Relaxed structures: R3m InSe(0001) on Fd-3m Si(110)

6 cells of InSe(0001) on 4 of Si(110), with [1-210] along [1-10]; the film is strained by +4.0% and −4.5% in the plane and +0.2% along its normal. The learned potential PET-MAD placed the film on the substrate, for up to three pairs of terminations. DFT then relaxed up to 6 Å on each side of the interface, with the rest of the substrate held and the rest of the film rigid, and the same atoms of each slab alone.

The interface (8 H, 36 In, 36 Se and 96 Si atoms), relaxed in r2SCAN+rVV10:
176
Lattice="3.8403 0 0 0 21.724 0 0 0 60.48" pbc="T T F"
H 0.008 2.223 7.028
H 1.932 4.58 7.028
H 0.008 7.654 7.028
H 1.932 10.011 7.028
H 0.008 13.085 7.028
H 1.932 15.442 7.028
H 0.008 18.516 7.028
H 1.932 20.873 7.028
Si 1.927 0.02 8.243
Si 0.008 1.355 8.244
Si 1.927 5.451 8.243
Si 0.008 6.786 8.244
Si 1.927 10.882 8.243
Si 0.008 12.217 8.244
Si 1.927 16.313 8.243
Si 0.008 17.648 8.244
Si 0.006 2.723 10.144
Si 1.927 4.077 10.143
Si 0.006 8.154 10.144
Si 1.927 9.508 10.143
Si 0.006 13.585 10.144
Si 1.927 14.939 10.143
Si 0.006 19.016 10.144
Si 1.927 20.37 10.143
Si 1.922 0.004 12.058
Si 0.004 1.359 12.056
Si 1.922 5.435 12.058
Si 0.004 6.79 12.056
Si 1.922 10.866 12.058
Si 0.004 12.221 12.056
Si 1.922 16.297 12.058
Si 0.004 17.652 12.056
Si 0 2.715 13.971
Si 1.92 4.073 13.971
Si 0 8.146 13.971
Si 1.92 9.504 13.971
Si 0 13.578 13.971
Si 1.92 14.935 13.971
Si 0 19.009 13.971
Si 1.92 20.366 13.971
Si 1.92 0 15.891
Si 0 1.358 15.891
Si 1.92 5.431 15.891
Si 0 6.789 15.891
Si 1.92 10.862 15.891
Si 0 12.22 15.891
Si 1.92 16.293 15.891
Si 0 17.651 15.891
Si 0 2.715 17.811
Si 1.92 4.073 17.811
Si 0 8.146 17.811
Si 1.92 9.504 17.811
Si 0 13.578 17.811
Si 1.92 14.935 17.811
Si 0 19.009 17.811
Si 1.92 20.366 17.811
Si 1.92 0 19.731
Si 0 1.358 19.731
Si 1.92 5.431 19.731
Si 0 6.789 19.731
Si 1.92 10.862 19.731
Si 0 12.22 19.731
Si 1.92 16.293 19.731
Si 0 17.651 19.731
Si 0 2.715 21.652
Si 1.92 4.073 21.652
Si 0 8.146 21.652
Si 1.92 9.504 21.652
Si 0 13.578 21.652
Si 1.92 14.935 21.652
Si 0 19.009 21.652
Si 1.92 20.366 21.652
Si 1.92 0 23.572
Si 0 1.358 23.572
Si 1.92 5.431 23.572
Si 0 6.789 23.572
Si 1.92 10.862 23.572
Si 0 12.22 23.572
Si 1.92 16.293 23.572
Si 0 17.651 23.572
Si 3.807 2.748 25.466
Si 1.888 4.103 25.512
Si 3.822 8.118 25.515
Si 1.903 9.475 25.482
Si 3.812 13.611 25.461
Si 1.889 14.959 25.505
Si 3.8 18.975 25.525
Si 1.88 20.333 25.495
Si 3.766 1.304 27.298
Si 3.83 12.158 27.273
Si 1.907 10.839 27.379
Si 1.845 21.712 27.386
Si 1.878 5.452 27.458
Si 3.8 6.805 27.494
Si 1.863 16.29 27.466
Si 3.778 17.638 27.5
Si 3.774 2.595 29.212
Si 1.855 3.915 29.242
Si 3.788 8.404 29.217
Si 3.746 13.464 29.181
Si 1.828 14.782 29.271
Si 3.735 19.177 29.281
Si 1.872 9.715 29.423
Si 1.813 20.503 29.396
Se 3.785 12.089 31.072
Se 3.631 1.367 31.168
Se 1.683 4.746 31.375
Se 2.382 15.477 31.394
Se 3.797 7.84 31.484
Se 3.602 18.655 31.572
In 1.63 20.793 32.107
In 1.863 9.65 32.388
In 1.836 13.179 32.608
In 1.649 2.52 32.935
In 3.528 5.792 33.145
In 1.512 17.262 33.152
In 3.572 9.449 35.078
In 3.556 2.278 35.224
In 1.623 5.886 35.336
In 3.517 16.727 35.295
In 1.63 20.405 35.251
In 1.632 13.089 35.394
Se 1.63 0.959 36.564
Se 3.55 4.58 36.564
Se 1.63 8.201 36.564
Se 3.55 11.821 36.564
Se 1.63 15.442 36.564
Se 3.55 19.063 36.564
Se 1.631 3.357 39.683
Se 3.551 6.977 39.683
Se 1.631 10.598 39.683
Se 3.551 14.219 39.683
Se 1.631 17.839 39.683
Se 3.551 21.46 39.683
In 1.63 1.013 40.956
In 3.55 4.634 40.956
In 1.63 8.255 40.956
In 3.55 11.875 40.956
In 1.63 15.496 40.956
In 3.55 19.117 40.956
In 1.631 1.023 43.742
In 3.551 4.644 43.742
In 1.631 8.265 43.742
In 3.551 11.885 43.742
In 1.631 15.506 43.742
In 3.551 19.127 43.742
Se 1.63 3.373 45.015
Se 3.55 6.994 45.015
Se 1.63 10.614 45.015
Se 3.55 14.235 45.015
Se 1.63 17.856 45.015
Se 3.55 21.476 45.015
Se 3.551 2.15 48.134
Se 1.631 5.771 48.134
Se 3.551 9.391 48.134
Se 1.631 13.012 48.134
Se 3.551 16.633 48.134
Se 1.631 20.253 48.134
In 1.63 3.427 49.407
In 3.55 7.048 49.407
In 1.63 10.668 49.407
In 3.55 14.289 49.407
In 1.63 17.91 49.407
In 3.55 21.53 49.407
In 1.638 3.41 52.2
In 3.558 7.031 52.2
In 1.638 10.652 52.2
In 3.558 14.272 52.2
In 1.638 17.893 52.2
In 3.558 21.514 52.2
Se 3.558 2.136 53.474
Se 1.638 5.757 53.474
Se 3.558 9.377 53.474
Se 1.638 12.998 53.474
Se 3.558 16.619 53.474
Se 1.638 20.239 53.474

The strained slab of R3m InSe(0001) alone (36 In and 36 Se atoms), relaxed in r2SCAN+rVV10:
72
Lattice="3.8403 0 0 0 21.724 0 0 0 35.84" pbc="T T F"
Se 0.986 1.039 6.8
Se 2.905 4.66 6.799
Se 0.987 8.281 6.799
Se 2.906 11.903 6.8
Se 0.986 15.525 6.799
Se 2.905 19.143 6.796
In 2.906 2.314 8.073
In 0.986 5.935 8.073
In 2.907 9.556 8.072
In 0.987 13.178 8.073
In 2.905 16.799 8.073
In 0.985 20.418 8.072
In 2.897 2.328 10.864
In 0.977 5.947 10.864
In 2.898 9.568 10.863
In 0.977 13.189 10.864
In 2.897 16.81 10.864
In 0.977 20.43 10.863
Se 0.977 1.049 12.134
Se 2.897 4.67 12.134
Se 0.977 8.291 12.134
Se 2.897 11.911 12.134
Se 0.977 15.532 12.134
Se 2.897 19.153 12.134
Se 0.978 3.447 15.253
Se 2.898 7.067 15.253
Se 0.978 10.688 15.253
Se 2.898 14.309 15.253
Se 0.978 17.929 15.253
Se 2.898 21.55 15.253
In 0.977 1.103 16.526
In 2.897 4.724 16.526
In 0.977 8.345 16.526
In 2.897 11.965 16.526
In 0.977 15.586 16.526
In 2.897 19.207 16.526
In 0.978 1.113 19.311
In 2.898 4.734 19.311
In 0.978 8.354 19.311
In 2.898 11.975 19.311
In 0.978 15.596 19.311
In 2.898 19.216 19.311
Se 0.977 3.463 20.584
Se 2.897 7.084 20.584
Se 0.977 10.704 20.584
Se 2.897 14.325 20.584
Se 0.977 17.946 20.584
Se 2.897 21.566 20.584
Se 2.898 2.24 23.703
Se 0.978 5.861 23.703
Se 2.898 9.481 23.703
Se 0.978 13.102 23.703
Se 2.898 16.723 23.703
Se 0.978 20.343 23.703
In 0.977 3.517 24.976
In 2.897 7.138 24.976
In 0.977 10.758 24.976
In 2.897 14.379 24.976
In 0.977 18 24.976
In 2.897 21.62 24.976
In 0.985 3.5 27.769
In 2.905 7.121 27.769
In 0.985 10.742 27.769
In 2.905 14.362 27.769
In 0.985 17.983 27.769
In 2.905 21.604 27.769
Se 2.905 2.226 29.044
Se 0.985 5.847 29.044
Se 2.905 9.467 29.044
Se 0.985 13.088 29.044
Se 2.905 16.709 29.044
Se 0.985 20.329 29.044
